Relaxed structures: I-42m Cu2HgSiTe4(110) on Ama2 Sr2GeSe4(100)

3 cells of Cu2HgSiTe4(110) on 4 of Sr2GeSe4(100), with [1-11] along [001]; the film is strained by +3.1% and −0.5% in the plane and −1.4% along its normal. The learned potential PET-MAD placed the film on the substrate, for up to three pairs of terminations. DFT then relaxed up to 6 Å on each side of the interface, with the rest of the substrate held and the rest of the film rigid, and the same atoms of each slab alone.

The interface (36 Cu, 16 Ge, 18 Hg, 64 Se, 18 Si, 32 Sr and 72 Te atoms), relaxed in r2SCAN+rVV10:
256
Lattice="4.2842 6.0814 0 -17.265 12.1628 0 0 0 60.48" pbc="T T F"
Sr -8.513 6.021 6.938
Sr -17.146 12.102 6.938
Se 1.458 6.851 7.177
Se -7.175 12.932 7.177
Se -5.486 6.53 7.254
Se -14.118 12.611 7.254
Se -2.142 7.583 8.732
Se -10.774 13.665 8.732
Se -2.486 4.255 8.957
Ge -4.462 7.77 8.991
Se -11.118 10.336 8.957
Ge -13.094 13.852 8.991
Ge -2.149 1.953 9.106
Ge -10.781 8.034 9.106
Se -4.858 10.132 9.071
Se -13.49 16.213 9.071
Se 0.225 1.731 9.184
Sr 0.637 4.689 9.24
Se -8.407 7.813 9.184
Sr -7.995 10.771 9.24
Sr -5.51 4.27 9.465
Sr -14.143 10.352 9.465
Se -5.17 6.9 11.08
Se 1.234 7.047 11.08
Se -13.803 12.981 11.08
Se -7.399 13.128 11.08
Sr -2.142 6.195 11.551
Sr -4.351 12.145 11.63
Sr -10.775 12.276 11.551
Sr -12.983 18.227 11.63
Se -0.351 3.496 12.256
Se -8.984 9.577 12.256
Se -2.525 9.577 12.256
Se -11.158 15.658 12.256
Sr -2.434 2.212 14.204
Ge -6.107 4.638 14.204
Ge 0.352 4.638 14.204
Se -3.779 5.083 14.204
Se 2.68 5.083 14.204
Se -7.174 6.765 14.204
Se -0.715 6.765 14.204
Sr -11.067 8.293 14.204
Sr -4.608 8.293 14.204
Ge -14.739 10.72 14.204
Ge -8.281 10.72 14.204
Se -12.411 11.164 14.204
Se -5.953 11.164 14.204
Se -15.806 12.847 14.204
Se -9.348 12.847 14.204
Sr -13.241 14.375 14.204
Se -0.351 3.496 16.152
Se -8.984 9.577 16.152
Se -2.525 9.577 16.152
Se -11.158 15.658 16.152
Sr 0.001 0.002 16.777
Sr -8.631 6.083 16.777
Sr -2.173 6.083 16.777
Sr -10.805 12.164 16.777
Se -5.223 6.927 17.403
Se 1.236 6.927 17.403
Se -13.855 13.009 17.403
Se -7.397 13.009 17.403
Se 0.153 1.604 19.351
Ge -2.209 1.893 19.351
Se -2.574 4.235 19.351
Sr -5.73 4.534 19.351
Sr 0.728 4.534 19.351
Se -8.48 7.685 19.351
Se -2.021 7.685 19.351
Ge -10.841 7.974 19.351
Ge -4.383 7.974 19.351
Se -11.207 10.316 19.351
Se -4.748 10.316 19.351
Sr -14.363 10.615 19.351
Sr -7.904 10.615 19.351
Se -10.654 13.767 19.351
Ge -13.016 14.055 19.351
Se -13.381 16.397 19.351
Se -5.223 6.927 21.299
Se 1.236 6.927 21.299
Se -13.855 13.009 21.299
Se -7.397 13.009 21.299
Sr -2.137 6.082 21.931
Sr -10.764 12.2 21.926
Sr -8.534 6.159 22.006
Sr -17.154 12.219 21.985
Se -0.174 3.494 22.37
Se -2.565 9.579 22.407
Se -8.922 9.604 22.455
Se -11.094 15.707 22.487
Sr -4.991 8.371 24.035
Sr -2.272 2.163 24.203
Ge -6.16 4.468 24.445
Ge 0.476 4.616 24.365
Se -3.814 4.89 24.396
Se -0.57 6.754 24.422
Sr -10.997 8.268 24.385
Ge -8.223 10.804 24.382
Sr -13.337 14.505 24.372
Ge -14.652 10.695 24.465
Se -12.342 11.22 24.508
Se -5.937 11.271 24.511
Se -9.335 12.915 24.53
Se 2.761 5.147 24.554
Se -7.197 6.515 24.876
Se -15.801 12.734 24.891
Se -2.801 8.979 26.055
Se -0.342 3.434 26.219
Se -8.963 9.552 26.252
Se -11.044 15.592 26.389
Sr -2.07 5.891 26.784
Sr -10.958 12.452 27.04
Cu -15.785 11.758 27.233
Te -14.254 13.928 27.806
Te -7.583 13.218 27.865
Cu -8.381 10.869 28.047
Cu -1.987 9.381 28.15
Te -4.992 5.449 28.21
Te -12.584 17.691 29.586
Te -8.267 6.34 29.709
Si -13.403 15.163 29.805
Te -1.217 4.214 29.894
Si -10.553 7.46 29.938
Te -9.619 9.896 30.041
Te -10.985 14.315 29.96
Si -3.452 5.47 30.128
Te -2.313 7.841 30.105
Hg -1.407 1.444 30.31
Hg -4.357 9.795 30.39
Hg -11.665 11.73 30.605
Te -14.951 14.883 31.847
Cu -15.797 12.433 31.871
Cu 0.247 4.296 32.031
Cu -7.065 6.37 31.983
Te -7.709 12.945 31.956
Te -4.945 4.88 32.068
Cu -1.024 8.445 32.222
Cu -8.294 10.454 32.152
Cu -9.726 14.485 32.154
Te 0.922 6.809 32.277
Te -6.283 8.87 32.252
Te -13.615 10.926 32.354
Si -1.869 1.322 34.243
Te -0.991 3.723 34.239
Hg -3.298 5.369 34.238
Hg -10.481 7.396 34.238
Te -2.577 8.115 34.239
Si -4.767 9.43 34.243
Te -9.76 10.142 34.239
Si -11.951 11.457 34.243
Te -3.89 11.832 34.239
Te -16.943 12.17 34.239
Te -11.073 13.859 34.239
Hg -13.38 15.505 34.238
Te 0.879 6.848 36.204
Te -6.304 8.875 36.204
Te -13.487 10.902 36.204
Cu 0.285 4.351 36.378
Cu -6.898 6.378 36.378
Cu -1.163 8.407 36.367
Cu -8.346 10.434 36.367
Cu -15.529 12.461 36.367
Cu -9.797 14.486 36.378
Te -4.852 4.822 36.547
Te -7.751 12.93 36.547
Te -14.934 14.957 36.547
Hg -1.848 1.315 38.506
Te -1.127 4.061 38.507
Si -3.318 5.376 38.511
Te -8.311 6.088 38.507
Si -10.501 7.403 38.511
Te -2.44 7.777 38.506
Hg -4.747 9.423 38.506
Te -9.623 9.804 38.506
Hg -11.93 11.451 38.506
Te -11.21 14.197 38.507
Si -13.4 15.511 38.511
Te -12.522 17.913 38.506
Te -4.854 4.821 40.472
Te -7.753 12.929 40.472
Te -14.936 14.956 40.472
Cu 0.287 4.353 40.635
Cu -6.896 6.38 40.635
Cu -1.164 8.405 40.645
Cu -8.348 10.432 40.645
Cu -15.531 12.459 40.645
Cu -9.795 14.488 40.635
Te 0.881 6.849 40.815
Te -6.302 8.876 40.815
Te -13.485 10.903 40.815
Si -1.869 1.322 42.779
Te -0.991 3.723 42.774
Hg -3.298 5.369 42.774
Hg -10.481 7.396 42.774
Te -2.577 8.115 42.775
Si -4.767 9.43 42.779
Te -9.76 10.142 42.775
Si -11.951 11.457 42.779
Te -3.89 11.832 42.774
Te -16.943 12.17 42.775
Te -11.073 13.859 42.774
Hg -13.38 15.505 42.774
Te 0.879 6.848 44.74
Te -6.304 8.875 44.74
Te -13.487 10.902 44.74
Cu 0.285 4.351 44.913
Cu -6.898 6.378 44.913
Cu -1.163 8.407 44.903
Cu -8.346 10.434 44.903
Cu -15.529 12.461 44.903
Cu -9.797 14.486 44.913
Te -4.852 4.822 45.083
Te -7.751 12.93 45.083
Te -14.934 14.957 45.083
Hg -1.848 1.315 47.042
Te -1.127 4.061 47.043
Si -3.318 5.376 47.047
Te -8.311 6.088 47.043
Si -10.501 7.403 47.047
Te -2.44 7.777 47.042
Hg -4.747 9.423 47.042
Te -9.623 9.804 47.042
Hg -11.93 11.451 47.042
Te -11.21 14.197 47.043
Si -13.4 15.511 47.047
Te -12.522 17.913 47.042
Te -4.888 4.796 48.977
Te -7.786 12.904 48.977
Te -14.97 14.931 48.977
Cu 0.342 4.42 49.126
Cu -6.841 6.447 49.126
Cu -9.74 14.556 49.126
Cu -1.26 8.343 49.295
Cu -8.443 10.37 49.295
Cu -15.627 12.397 49.295
Te 0.908 6.902 49.386
Te -6.275 8.929 49.386
Te -13.459 10.957 49.386
Hg -3.038 5.79 50.821
Hg -10.221 7.817 50.821
Hg -13.12 15.925 50.821
Te -1.098 3.737 51.152
Te -3.997 11.845 51.152
Te -11.18 13.873 51.152
Si 2.394 7.371 51.439
Si -4.789 9.398 51.439
Si -11.972 11.425 51.439
Te -2.463 8.34 51.576
Te -9.646 10.367 51.576
Te -16.829 12.394 51.576
Cu 0.227 5.13 52.649
Cu -6.956 7.158 52.649
Cu -9.855 15.266 52.649
Te 1.153 7.168 53.548
Te -6.03 9.195 53.548
Te -13.213 11.223 53.548

The strained slab of I-42m Cu2HgSiTe4(110) alone (36 Cu, 18 Hg, 18 Si and 72 Te atoms), relaxed in r2SCAN+rVV10:
144
Lattice="4.2842 6.0814 0 -17.265 12.1628 0 0 0 40.32" pbc="T T F"
Te -4.598 5.111 7.27
Te -7.496 13.219 7.27
Te -14.68 15.246 7.27
Cu -1.245 9.147 8.138
Cu -8.428 11.174 8.138
Cu -15.612 13.201 8.138
Te -1.041 4.221 9.252
Te -8.224 6.248 9.252
Te -11.123 14.357 9.252
Si -3.363 5.314 9.379
Si -6.262 13.423 9.379
Si -13.445 15.45 9.379
Te -2.558 7.77 9.638
Te -9.741 9.798 9.638
Te -12.64 17.906 9.638
Hg -1.622 1.673 9.989
Hg -4.521 9.781 9.989
Hg -11.704 11.808 9.989
Te -4.843 4.848 11.427
Te -7.742 12.957 11.427
Te -14.925 14.984 11.427
Cu 0.179 4.269 11.515
Cu -7.004 6.296 11.515
Cu -9.902 14.405 11.515
Cu -1.136 8.451 11.663
Cu -8.319 10.478 11.663
Cu -15.502 12.505 11.663
Te 0.816 6.801 11.837
Te -6.367 8.828 11.837
Te -13.55 10.855 11.837
Te -1.004 3.706 13.758
Hg -3.31 5.352 13.758
Si 2.403 7.386 13.763
Te -2.59 8.098 13.759
Si -4.78 9.413 13.763
Te -9.773 10.126 13.759
Si -11.963 11.44 13.763
Te -3.902 11.815 13.758
Te -16.956 12.153 13.759
Hg -6.209 13.461 13.758
Te -11.085 13.842 13.758
Hg -13.392 15.488 13.758
Te 0.867 6.831 15.723
Te -6.316 8.858 15.723
Te -13.5 10.885 15.723
Cu 0.272 4.334 15.897
Cu -6.911 6.361 15.897
Cu -1.175 8.39 15.886
Cu -8.358 10.417 15.886
Cu -15.541 12.444 15.886
Cu -9.81 14.469 15.897
Te -4.865 4.804 16.067
Te -7.764 12.913 16.067
Te -14.947 14.94 16.067
Te -1.14 4.044 18.026
Si -3.331 5.359 18.03
Te -8.323 6.071 18.026
Hg 2.424 7.379 18.025
Te -2.453 7.76 18.026
Hg -4.76 9.406 18.025
Te -9.636 9.787 18.026
Hg -11.943 11.433 18.025
Si -6.229 13.467 18.03
Te -11.222 14.18 18.026
Si -13.413 15.495 18.03
Te -12.535 17.896 18.026
Te -4.867 4.804 19.991
Te -7.766 12.912 19.991
Te -14.949 14.939 19.991
Cu 0.274 4.336 20.154
Cu -6.909 6.363 20.154
Cu -1.177 8.388 20.164
Cu -8.36 10.415 20.164
Cu -15.543 12.442 20.164
Cu -9.808 14.471 20.154
Te 0.869 6.832 20.334
Te -6.314 8.859 20.334
Te -13.497 10.886 20.334
Te -1.004 3.706 22.293
Hg -3.31 5.352 22.293
Si 2.403 7.386 22.298
Te -2.59 8.098 22.294
Si -4.78 9.413 22.298
Te -9.773 10.126 22.294
Si -11.963 11.44 22.298
Te -3.902 11.815 22.293
Te -16.956 12.153 22.294
Hg -6.209 13.461 22.293
Te -11.085 13.842 22.293
Hg -13.392 15.488 22.293
Te 0.867 6.831 24.259
Te -6.316 8.858 24.259
Te -13.5 10.885 24.259
Cu 0.272 4.334 24.432
Cu -6.911 6.361 24.432
Cu -1.175 8.39 24.422
Cu -8.358 10.417 24.422
Cu -15.541 12.444 24.422
Cu -9.81 14.469 24.432
Te -4.865 4.804 24.602
Te -7.764 12.913 24.602
Te -14.947 14.94 24.602
Te -1.14 4.044 26.562
Si -3.331 5.359 26.566
Te -8.323 6.071 26.562
Hg 2.424 7.379 26.561
Te -2.453 7.76 26.561
Hg -4.76 9.406 26.561
Te -9.636 9.787 26.561
Hg -11.943 11.433 26.561
Si -6.229 13.467 26.566
Te -11.222 14.18 26.562
Si -13.413 15.495 26.566
Te -12.535 17.896 26.561
Te -4.9 4.779 28.496
Te -7.799 12.887 28.496
Te -14.982 14.914 28.496
Cu 0.33 4.403 28.645
Cu -6.854 6.43 28.645
Cu -9.752 14.539 28.645
Cu -1.273 8.326 28.814
Cu -8.456 10.353 28.814
Cu -15.639 12.38 28.814
Te 0.895 6.885 28.905
Te -6.288 8.912 28.905
Te -13.471 10.939 28.905
Hg -3.051 5.773 30.341
Hg -10.234 7.8 30.341
Hg -13.133 15.908 30.341
Te -1.111 3.72 30.671
Te -4.01 11.829 30.671
Te -11.193 13.856 30.671
Si 2.382 7.354 30.959
Si -4.801 9.381 30.959
Si -11.984 11.408 30.959
Te -2.476 8.323 31.095
Te -9.659 10.35 31.095
Te -16.842 12.377 31.095
Cu 0.214 5.113 32.168
Cu -6.969 7.141 32.168
Cu -9.867 15.249 32.168
Te 1.14 7.151 33.067
Te -6.043 9.178 33.067
Te -13.226 11.206 33.067
